Relaxed structures: Pmc21 AlGaN2(100) [wurtzite (11-20)] on Fm-3m LiBr(110)

3 cells of AlGaN2(100) on 4 of LiBr(110), with [010] along [001]; the film is strained by +0.8% and +0.1% in the plane and −0.1% along its normal. The learned potential PET-MAD placed the film on the substrate, for up to three pairs of terminations. DFT then relaxed up to 6 Å on each side of the interface, with the rest of the substrate held and the rest of the film rigid, and the same atoms of each slab alone.

The interface (36 Al, 40 Br, 36 Ga, 40 Li and 72 N atoms), relaxed in r2SCAN+rVV10:
224
Lattice="0 5.4416 0 -15.3912 0 0 0 0 50.4" pbc="T T F"
Br -13.459 5.436 6.737
Br -9.611 5.436 6.737
Br -5.763 5.436 6.737
Br -1.915 5.436 6.737
Li -13.464 2.721 7.111
Li -9.616 2.721 7.111
Li -5.769 2.721 7.111
Li -1.921 2.721 7.111
Li -15.38 0.007 8.509
Li -11.532 0.007 8.509
Li -7.684 0.007 8.509
Li -3.836 0.007 8.509
Br -15.388 2.724 8.736
Br -11.54 2.724 8.736
Br -7.692 2.724 8.736
Br -3.844 2.724 8.736
Br -13.468 5.437 10.62
Br -9.62 5.437 10.62
Br -5.772 5.437 10.62
Br -1.925 5.437 10.62
Li -13.466 2.723 10.707
Li -9.618 2.723 10.707
Li -5.771 2.723 10.707
Li -1.923 2.723 10.707
Li -11.543 0 12.53
Li -7.696 0 12.53
Li -3.848 0 12.53
Li 0 0 12.53
Br -11.543 2.721 12.53
Br -7.696 2.721 12.53
Br -3.848 2.721 12.53
Br 0 2.721 12.53
Br -13.467 0 14.454
Br -9.62 0 14.454
Br -5.772 0 14.454
Br -1.924 0 14.454
Li -13.467 2.721 14.454
Li -9.62 2.721 14.454
Li -5.772 2.721 14.454
Li -1.924 2.721 14.454
Li -11.543 0 16.378
Li -7.696 0 16.378
Li -3.848 0 16.378
Li 0 0 16.378
Br -11.543 2.721 16.378
Br -7.696 2.721 16.378
Br -3.848 2.721 16.378
Br 0 2.721 16.378
Br -13.467 0 18.301
Br -9.62 0 18.301
Br -5.772 0 18.301
Br -1.924 0 18.301
Li -13.467 2.721 18.301
Li -9.62 2.721 18.301
Li -5.772 2.721 18.301
Li -1.924 2.721 18.301
Br -15.235 2.715 20.229
Br -7.828 2.718 20.243
Li -15.235 5.436 20.249
Li -3.848 5.441 20.239
Br -3.848 2.716 20.252
Li -7.827 5.441 20.253
Br -11.542 2.726 20.361
Li -11.53 0.008 20.555
Li -1.793 2.694 21.746
Li -5.889 2.739 21.825
Br -5.899 5.436 21.878
Br -1.77 5.42 21.863
Li -9.69 2.745 22.268
Li -13.402 2.759 22.267
Br -9.584 5.44 22.436
Br -13.473 0.009 22.465
Br -11.519 2.664 24.244
Br -1.03 2.723 24.225
Br -6.599 2.749 24.308
Li -11.454 0.11 24.424
Li -6.33 0.208 24.549
Li -1.217 0.172 24.533
Br -3.843 0.459 24.457
Li -3.612 2.901 24.749
N -11.656 5.212 26.414
N -14.209 3.469 26.534
N -9.125 3.475 26.529
N -3.984 3.46 26.532
N -6.562 5.207 26.478
N -1.381 5.182 26.481
Al -10.92 3.519 26.55
Al -5.805 3.536 26.602
Al -0.608 3.537 26.622
Al -13.424 5.048 26.746
Al -3.202 5.109 26.654
Al -8.33 5.042 26.767
Ga -10.986 0.702 27.981
Ga -5.848 0.708 28.004
Ga -0.715 0.688 28.006
Ga -13.534 2.51 28.024
N -11.574 2.549 28.026
Ga -8.427 2.516 28.016
N -6.457 2.55 28.046
Ga -3.285 2.506 28.029
N -1.315 2.535 28.039
N -14.136 0.673 28.072
N -9.027 0.68 28.081
N -3.884 0.663 28.072
Al -10.972 3.424 29.61
Al -5.847 3.427 29.625
Al -0.713 3.419 29.623
N -14.202 3.452 29.631
N -9.072 3.457 29.63
N -3.945 3.451 29.625
N -11.641 5.197 29.592
N -6.513 5.2 29.607
Al -3.281 5.22 29.64
N -1.377 5.192 29.612
Al -13.543 5.221 29.652
Al -8.416 5.226 29.657
N -14.139 0.666 31.197
Ga -10.979 0.687 31.175
N -9.012 0.668 31.2
Ga -5.844 0.688 31.181
N -3.878 0.663 31.194
Ga -0.716 0.685 31.181
Ga -13.537 2.52 31.188
N -11.57 2.545 31.18
Ga -8.409 2.521 31.188
N -6.442 2.544 31.187
Ga -3.279 2.518 31.187
N -1.312 2.541 31.187
Al -10.979 3.421 32.754
Al -5.849 3.421 32.754
Al -0.718 3.421 32.754
N -14.205 3.46 32.754
N -9.075 3.46 32.754
N -3.945 3.46 32.754
Al -13.543 5.226 32.755
N -11.639 5.188 32.754
Al -8.413 5.226 32.755
N -6.508 5.188 32.754
Al -3.282 5.226 32.755
N -1.378 5.188 32.754
N -14.144 0.658 34.323
Ga -10.984 0.689 34.323
N -9.013 0.658 34.323
Ga -5.854 0.689 34.323
N -3.883 0.658 34.323
Ga -0.724 0.689 34.323
Ga -13.549 2.518 34.323
N -11.579 2.548 34.324
Ga -8.419 2.518 34.323
N -6.449 2.548 34.324
Ga -3.288 2.518 34.323
N -1.319 2.548 34.324
Al -10.979 3.421 35.892
Al -5.849 3.421 35.892
Al -0.718 3.421 35.892
N -14.205 3.46 35.892
N -9.075 3.46 35.892
N -3.945 3.46 35.892
Al -13.543 5.226 35.892
N -11.639 5.188 35.892
Al -8.413 5.226 35.892
N -6.508 5.188 35.892
Al -3.282 5.226 35.892
N -1.378 5.188 35.892
N -14.144 0.658 37.461
Ga -10.984 0.689 37.461
N -9.013 0.658 37.461
Ga -5.854 0.689 37.461
N -3.883 0.658 37.461
Ga -0.724 0.689 37.461
Ga -13.549 2.518 37.461
N -11.579 2.548 37.461
Ga -8.419 2.518 37.461
N -6.449 2.548 37.461
Ga -3.288 2.518 37.461
N -1.319 2.548 37.461
Al -10.983 3.424 39.025
Al -5.852 3.424 39.025
Al -0.722 3.424 39.025
N -14.214 3.457 39.025
N -9.084 3.457 39.025
N -3.953 3.457 39.025
Al -13.547 5.223 39.025
N -11.649 5.191 39.026
Al -8.417 5.223 39.025
N -6.518 5.191 39.026
Al -3.287 5.223 39.025
N -1.388 5.191 39.026
N -14.141 0.65 40.595
N -9.01 0.65 40.595
N -3.88 0.65 40.595
Ga -10.983 0.696 40.571
Ga -5.853 0.696 40.571
Ga -0.722 0.696 40.571
Ga -13.549 2.511 40.572
Ga -8.418 2.511 40.572
Ga -3.288 2.511 40.572
N -11.577 2.557 40.596
N -6.446 2.557 40.596
N -1.316 2.557 40.596
Al -10.989 3.444 42.195
Al -5.859 3.444 42.195
Al -0.728 3.444 42.195
N -14.224 3.454 42.17
N -9.093 3.454 42.17
N -3.963 3.454 42.17
Al -13.552 5.204 42.195
N -11.658 5.195 42.171
Al -8.422 5.204 42.195
N -6.527 5.195 42.171
Al -3.292 5.204 42.195
N -1.397 5.195 42.171
Ga -10.864 0.868 43.513
Ga -5.733 0.868 43.513
Ga -0.603 0.868 43.513
Ga -13.429 2.339 43.513
Ga -8.298 2.339 43.513
Ga -3.168 2.339 43.513
N -14.183 0.661 43.689
N -9.053 0.661 43.689
N -3.923 0.661 43.689
N -11.619 2.547 43.693
N -6.488 2.547 43.693
N -1.358 2.547 43.693

The strained slab of Pmc21 AlGaN2(100) [wurtzite (11-20)] alone (36 Al, 36 Ga and 72 N atoms), relaxed in r2SCAN+rVV10:
144
Lattice="0 5.4416 0 -15.3912 0 0 0 0 30.24" pbc="T T F"
N -14.233 3.453 6.512
N -9.103 3.453 6.512
N -3.973 3.453 6.512
N -11.668 5.194 6.512
N -6.538 5.194 6.512
N -1.407 5.194 6.512
Al -10.868 3.602 6.721
Al -5.737 3.602 6.721
Al -0.607 3.602 6.721
Al -13.433 5.045 6.721
Al -8.302 5.046 6.721
Al -3.172 5.045 6.721
Ga -10.977 0.702 8.024
Ga -5.847 0.702 8.024
Ga -0.716 0.702 8.024
Ga -13.542 2.503 8.024
Ga -8.412 2.503 8.024
Ga -3.282 2.503 8.025
N -14.14 0.663 8.077
N -9.009 0.663 8.077
N -3.879 0.663 8.077
N -11.575 2.543 8.077
N -6.444 2.543 8.077
N -1.314 2.543 8.077
N -14.198 3.449 9.641
N -9.067 3.449 9.641
N -3.937 3.449 9.641
N -11.632 5.198 9.641
N -6.502 5.198 9.641
N -1.372 5.198 9.641
Al -10.97 3.425 9.664
Al -5.84 3.425 9.664
Al -0.709 3.425 9.664
Al -13.535 5.222 9.664
Al -8.405 5.222 9.664
Al -3.275 5.222 9.664
N -14.132 0.664 11.216
Ga -10.968 0.686 11.209
N -9.002 0.664 11.216
Ga -5.838 0.686 11.209
N -3.871 0.664 11.216
Ga -0.708 0.686 11.209
Ga -13.534 2.519 11.209
N -11.567 2.541 11.216
Ga -8.404 2.519 11.209
N -6.437 2.541 11.216
Ga -3.273 2.519 11.209
N -1.306 2.541 11.216
Al -10.972 3.42 12.779
Al -5.842 3.42 12.779
Al -0.712 3.42 12.779
N -14.199 3.459 12.779
N -9.068 3.459 12.779
N -3.938 3.459 12.779
Al -13.536 5.226 12.779
N -11.632 5.187 12.779
Al -8.406 5.226 12.779
N -6.502 5.187 12.779
Al -3.275 5.226 12.779
N -1.371 5.187 12.779
N -14.137 0.657 14.348
Ga -10.978 0.688 14.348
N -9.007 0.657 14.348
Ga -5.847 0.688 14.348
N -3.876 0.657 14.348
Ga -0.717 0.688 14.348
Ga -13.543 2.517 14.348
N -11.573 2.548 14.348
Ga -8.412 2.517 14.348
N -6.442 2.548 14.348
Ga -3.282 2.517 14.348
N -1.312 2.548 14.348
Al -10.972 3.42 15.917
Al -5.842 3.42 15.917
Al -0.712 3.42 15.917
N -14.199 3.459 15.917
N -9.068 3.459 15.917
N -3.938 3.459 15.917
Al -13.536 5.226 15.917
N -11.632 5.187 15.917
Al -8.406 5.226 15.917
N -6.502 5.187 15.917
Al -3.275 5.226 15.917
N -1.371 5.187 15.917
N -14.137 0.657 17.486
Ga -10.978 0.688 17.486
N -9.007 0.657 17.486
Ga -5.847 0.688 17.486
N -3.876 0.657 17.486
Ga -0.717 0.688 17.486
Ga -13.543 2.517 17.486
N -11.573 2.548 17.486
Ga -8.412 2.517 17.486
N -6.442 2.548 17.486
Ga -3.282 2.517 17.486
N -1.312 2.548 17.486
Al -10.976 3.423 19.05
Al -5.846 3.423 19.05
Al -0.715 3.423 19.05
Al -13.541 5.223 19.049
Al -8.41 5.223 19.049
Al -3.28 5.223 19.049
N -14.207 3.456 19.05
N -9.077 3.456 19.05
N -3.946 3.456 19.05
N -11.642 5.19 19.051
N -6.511 5.19 19.051
N -1.381 5.19 19.051
N -14.134 0.649 20.62
N -9.004 0.649 20.62
N -3.873 0.649 20.62
Ga -10.976 0.695 20.596
Ga -5.846 0.695 20.596
Ga -0.715 0.695 20.596
Ga -13.542 2.511 20.596
Ga -8.411 2.511 20.596
Ga -3.281 2.511 20.596
N -11.57 2.556 20.621
N -6.439 2.556 20.621
N -1.309 2.556 20.621
Al -10.982 3.443 22.22
Al -5.852 3.443 22.22
Al -0.722 3.443 22.22
N -14.217 3.453 22.195
N -9.087 3.453 22.195
N -3.956 3.453 22.195
Al -13.546 5.203 22.219
N -11.651 5.195 22.196
Al -8.415 5.203 22.219
N -6.521 5.195 22.196
Al -3.285 5.203 22.219
N -1.39 5.195 22.196
Ga -10.857 0.867 23.538
Ga -5.726 0.867 23.538
Ga -0.596 0.867 23.538
Ga -13.422 2.339 23.538
Ga -8.291 2.339 23.538
Ga -3.161 2.339 23.538
N -14.177 0.66 23.714
N -9.046 0.66 23.714
N -3.916 0.66 23.714
N -11.612 2.546 23.718
N -6.482 2.546 23.718
N -1.351 2.546 23.718

The interface (36 Al, 40 Br, 36 Ga, 40 Li and 72 N atoms), relaxed in r2SCAN+rVV10:
224
Lattice="0 5.4416 0 -15.3912 0 0 0 0 50.4" pbc="T T F"
Br -13.459 5.436 6.698
Br -9.611 5.436 6.698
Br -5.763 5.436 6.698
Br -1.915 5.436 6.698
Li -13.464 2.721 7.072
Li -9.616 2.721 7.072
Li -5.769 2.721 7.072
Li -1.921 2.721 7.072
Li -15.38 0.007 8.47
Li -11.532 0.007 8.47
Li -7.684 0.007 8.47
Li -3.836 0.007 8.47
Br -15.388 2.724 8.697
Br -11.54 2.724 8.697
Br -7.692 2.724 8.697
Br -3.844 2.724 8.697
Br -13.468 5.437 10.581
Br -9.62 5.437 10.581
Br -5.772 5.437 10.581
Br -1.925 5.437 10.581
Li -13.466 2.723 10.668
Li -9.618 2.723 10.668
Li -5.771 2.723 10.668
Li -1.923 2.723 10.668
Li -11.543 0 12.491
Li -7.696 0 12.491
Li -3.848 0 12.491
Li 0 0 12.491
Br -11.543 2.721 12.491
Br -7.696 2.721 12.491
Br -3.848 2.721 12.491
Br 0 2.721 12.491
Br -13.467 0 14.415
Br -9.62 0 14.415
Br -5.772 0 14.415
Br -1.924 0 14.415
Li -13.467 2.721 14.415
Li -9.62 2.721 14.415
Li -5.772 2.721 14.415
Li -1.924 2.721 14.415
Li -11.543 0 16.339
Li -7.696 0 16.339
Li -3.848 0 16.339
Li 0 0 16.339
Br -11.543 2.721 16.339
Br -7.696 2.721 16.339
Br -3.848 2.721 16.339
Br 0 2.721 16.339
Br -13.467 0 18.263
Br -9.62 0 18.263
Br -5.772 0 18.263
Br -1.924 0 18.263
Li -13.467 2.721 18.263
Li -9.62 2.721 18.263
Li -5.772 2.721 18.263
Li -1.924 2.721 18.263
Li -7.829 0.001 20.227
Br -15.241 2.716 20.177
Br -7.831 2.719 20.198
Br -3.852 2.718 20.198
Li -15.236 5.437 20.22
Li -3.849 5.441 20.209
Br -11.541 2.724 20.311
Li -11.531 0.006 20.537
Li -1.8 2.675 21.706
Li -5.888 2.737 21.786
Br -5.901 5.439 21.83
Br -1.773 5.423 21.813
Li -9.7 2.741 22.245
Li -13.41 2.752 22.218
Br -13.476 0.004 22.413
Br -9.585 5.437 22.412
Br -11.54 2.667 24.186
Br -6.619 2.744 24.246
Br -1.049 2.723 24.161
Li -11.445 0.112 24.433
Br -3.849 0.395 24.402
Li -6.336 0.197 24.546
Li -1.202 0.158 24.534
Li -3.61 2.847 24.748
N -11.612 5.25 26.446
N -6.517 5.246 26.507
N -1.332 5.223 26.511
N -14.166 3.375 26.56
N -9.08 3.375 26.557
N -3.937 3.357 26.565
Ga -10.928 3.471 26.558
Ga -5.808 3.489 26.604
Ga -0.617 3.492 26.64
Ga -13.439 5.047 26.726
Ga -8.341 5.036 26.744
Ga -3.208 5.096 26.659
Al -11.005 0.684 27.995
Al -5.873 0.69 28.021
Al -0.732 0.674 28.021
N -11.665 2.441 28.022
N -6.547 2.443 28.039
N -1.409 2.429 28.038
Al -13.554 2.467 28.036
Al -8.445 2.47 28.031
Al -3.307 2.457 28.048
N -14.227 0.717 28.059
N -9.115 0.72 28.062
N -3.978 0.703 28.067
N -14.15 3.342 29.635
N -9.021 3.346 29.635
N -3.893 3.342 29.634
Ga -10.986 3.379 29.611
Ga -5.861 3.384 29.626
Ga -0.726 3.377 29.627
Ga -13.556 5.196 29.647
N -11.588 5.241 29.599
N -6.462 5.243 29.615
Ga -3.295 5.197 29.64
N -1.324 5.236 29.618
Ga -8.43 5.2 29.65
N -14.225 0.703 31.192
Al -10.998 0.669 31.178
N -9.099 0.705 31.193
Al -5.864 0.67 31.185
N -3.965 0.701 31.193
Al -0.735 0.667 31.185
N -11.658 2.439 31.179
N -6.529 2.438 31.185
N -1.399 2.435 31.186
Al -13.556 2.47 31.191
Al -8.429 2.471 31.191
Al -3.299 2.468 31.192
N -14.152 3.344 32.755
N -9.021 3.344 32.755
N -3.891 3.344 32.755
Ga -10.992 3.375 32.755
Ga -5.862 3.375 32.755
Ga -0.732 3.375 32.755
Ga -13.557 5.204 32.755
N -11.587 5.235 32.756
Ga -8.427 5.204 32.755
N -6.457 5.235 32.756
Ga -3.296 5.204 32.755
N -1.327 5.235 32.756
N -14.213 0.705 34.324
Al -10.987 0.666 34.324
N -9.083 0.705 34.324
Al -5.857 0.666 34.324
N -3.953 0.705 34.324
Al -0.726 0.666 34.324
N -11.647 2.433 34.324
N -6.516 2.433 34.324
N -1.386 2.433 34.324
Al -13.551 2.471 34.324
Al -8.421 2.471 34.324
Al -3.29 2.471 34.324
N -14.152 3.344 35.893
N -9.021 3.344 35.893
N -3.891 3.344 35.893
Ga -10.992 3.375 35.893
Ga -5.862 3.375 35.893
Ga -0.732 3.375 35.893
Ga -13.557 5.204 35.893
N -11.587 5.235 35.893
Ga -8.427 5.204 35.893
N -6.457 5.235 35.893
Ga -3.296 5.204 35.893
N -1.327 5.235 35.893
N -14.213 0.705 37.461
Al -10.987 0.666 37.462
N -9.083 0.705 37.461
Al -5.857 0.666 37.462
N -3.953 0.705 37.461
Al -0.726 0.666 37.462
N -11.647 2.433 37.462
N -6.516 2.433 37.462
N -1.386 2.433 37.462
Al -13.551 2.471 37.462
Al -8.421 2.471 37.462
Al -3.29 2.471 37.462
N -14.148 3.35 39.025
N -9.017 3.35 39.025
N -3.887 3.35 39.025
Ga -10.986 3.376 39.027
Ga -5.856 3.376 39.027
Ga -0.725 3.376 39.027
Ga -13.551 5.204 39.027
N -11.584 5.229 39.024
Ga -8.421 5.204 39.027
N -6.453 5.229 39.024
Ga -3.291 5.204 39.027
N -1.323 5.229 39.024
N -14.212 0.694 40.597
Al -10.984 0.67 40.572
N -9.082 0.694 40.597
Al -5.854 0.67 40.572
N -3.951 0.694 40.597
Al -0.723 0.67 40.572
N -11.645 2.443 40.597
N -6.515 2.443 40.597
N -1.384 2.443 40.597
Al -13.548 2.467 40.573
Al -8.418 2.467 40.573
Al -3.288 2.467 40.573
N -14.157 3.353 42.161
Ga -10.994 3.39 42.212
N -9.027 3.353 42.161
Ga -5.863 3.39 42.212
N -3.897 3.353 42.161
Ga -0.733 3.39 42.212
Ga -13.557 5.191 42.213
N -11.591 5.227 42.161
Ga -8.426 5.191 42.213
N -6.461 5.227 42.161
Ga -3.296 5.191 42.213
N -1.331 5.227 42.161
Al -10.884 0.848 43.506
Al -5.754 0.848 43.506
Al -0.624 0.848 43.506
Al -13.45 2.29 43.506
Al -8.32 2.29 43.506
Al -3.189 2.29 43.506
N -14.253 0.7 43.717
N -9.123 0.7 43.717
N -3.992 0.7 43.717
N -11.688 2.436 43.719
N -6.558 2.436 43.719
N -1.428 2.436 43.719

The strained slab of Pmc21 AlGaN2(100) [wurtzite (11-20)] alone (36 Al, 36 Ga and 72 N atoms), relaxed in r2SCAN+rVV10:
144
Lattice="0 5.4416 0 -15.3912 0 0 0 0 30.24" pbc="T T F"
N -14.195 3.356 6.523
N -9.064 3.356 6.523
N -3.934 3.356 6.523
N -11.63 5.223 6.523
N -6.499 5.223 6.523
N -1.369 5.223 6.524
Ga -10.88 3.542 6.688
Ga -5.75 3.542 6.688
Ga -0.619 3.542 6.688
Ga -13.445 5.038 6.688
Ga -8.315 5.037 6.688
Ga -3.184 5.038 6.688
N -14.237 0.704 8.043
Al -11.001 0.682 8.016
N -9.107 0.704 8.043
Al -5.871 0.682 8.016
N -3.977 0.704 8.043
Al -0.741 0.682 8.016
N -11.672 2.433 8.044
N -6.542 2.433 8.044
N -1.411 2.433 8.044
Al -13.567 2.455 8.016
Al -8.436 2.455 8.015
Al -3.306 2.455 8.016
N -14.152 3.338 9.623
N -9.021 3.338 9.623
N -3.891 3.338 9.624
Ga -10.989 3.382 9.634
Ga -5.859 3.381 9.634
Ga -0.729 3.382 9.634
Ga -13.555 5.197 9.634
N -11.587 5.24 9.623
Ga -8.425 5.197 9.634
N -6.456 5.24 9.623
Ga -3.294 5.197 9.634
N -1.326 5.24 9.623
N -14.225 0.701 11.189
Al -10.994 0.668 11.185
N -9.095 0.701 11.189
Al -5.864 0.668 11.185
N -3.965 0.701 11.189
Al -0.734 0.668 11.185
N -11.66 2.435 11.189
N -6.529 2.435 11.189
N -1.399 2.435 11.189
Al -13.559 2.469 11.185
Al -8.429 2.469 11.185
Al -3.299 2.469 11.185
N -14.152 3.344 12.754
N -9.022 3.344 12.754
N -3.891 3.344 12.754
Ga -10.993 3.375 12.754
Ga -5.862 3.375 12.754
Ga -0.732 3.375 12.754
Ga -13.557 5.204 12.754
N -11.588 5.235 12.755
Ga -8.427 5.204 12.754
N -6.457 5.235 12.755
Ga -3.297 5.204 12.754
N -1.327 5.235 12.755
N -14.214 0.705 14.323
Al -10.987 0.665 14.323
N -9.083 0.705 14.323
Al -5.857 0.665 14.323
N -3.953 0.705 14.323
Al -0.726 0.665 14.323
N -11.647 2.432 14.323
N -6.517 2.432 14.323
N -1.386 2.432 14.323
Al -13.551 2.471 14.323
Al -8.421 2.471 14.323
Al -3.291 2.471 14.323
N -14.152 3.344 15.892
N -9.022 3.344 15.892
N -3.891 3.344 15.892
Ga -10.993 3.375 15.892
Ga -5.862 3.375 15.892
Ga -0.732 3.375 15.892
Ga -13.557 5.204 15.892
N -11.588 5.235 15.892
Ga -8.427 5.204 15.892
N -6.457 5.235 15.892
Ga -3.297 5.204 15.892
N -1.327 5.235 15.892
N -14.214 0.705 17.46
Al -10.987 0.665 17.461
N -9.083 0.705 17.46
Al -5.857 0.665 17.461
N -3.953 0.705 17.46
Al -0.726 0.665 17.461
N -11.647 2.432 17.461
N -6.517 2.432 17.461
N -1.386 2.432 17.461
Al -13.551 2.471 17.461
Al -8.421 2.471 17.461
Al -3.291 2.471 17.461
N -14.148 3.349 19.024
N -9.017 3.349 19.024
N -3.887 3.349 19.024
Ga -10.986 3.375 19.026
Ga -5.856 3.375 19.026
Ga -0.725 3.375 19.026
Ga -13.552 5.204 19.026
N -11.584 5.229 19.023
Ga -8.421 5.204 19.026
N -6.454 5.229 19.023
Ga -3.291 5.204 19.026
N -1.323 5.229 19.023
N -14.212 0.694 20.596
Al -10.984 0.669 20.571
N -9.082 0.694 20.596
Al -5.854 0.669 20.571
N -3.951 0.694 20.596
Al -0.723 0.669 20.571
N -11.645 2.443 20.596
N -6.515 2.443 20.596
N -1.385 2.443 20.596
Al -13.549 2.466 20.572
Al -8.418 2.466 20.572
Al -3.288 2.466 20.572
N -14.157 3.353 22.16
Ga -10.994 3.39 22.211
N -9.027 3.353 22.16
Ga -5.864 3.39 22.211
N -3.897 3.353 22.16
Ga -0.733 3.39 22.211
Ga -13.557 5.191 22.212
N -11.591 5.226 22.16
Ga -8.427 5.191 22.212
N -6.461 5.226 22.16
Ga -3.296 5.191 22.212
N -1.331 5.226 22.16
Al -10.885 0.847 23.505
Al -5.754 0.847 23.505
Al -0.624 0.847 23.505
Al -13.45 2.29 23.505
Al -8.32 2.29 23.505
Al -3.19 2.29 23.505
N -14.253 0.7 23.716
N -9.123 0.7 23.716
N -3.993 0.7 23.716
N -11.689 2.436 23.718
N -6.558 2.436 23.718
N -1.428 2.436 23.718
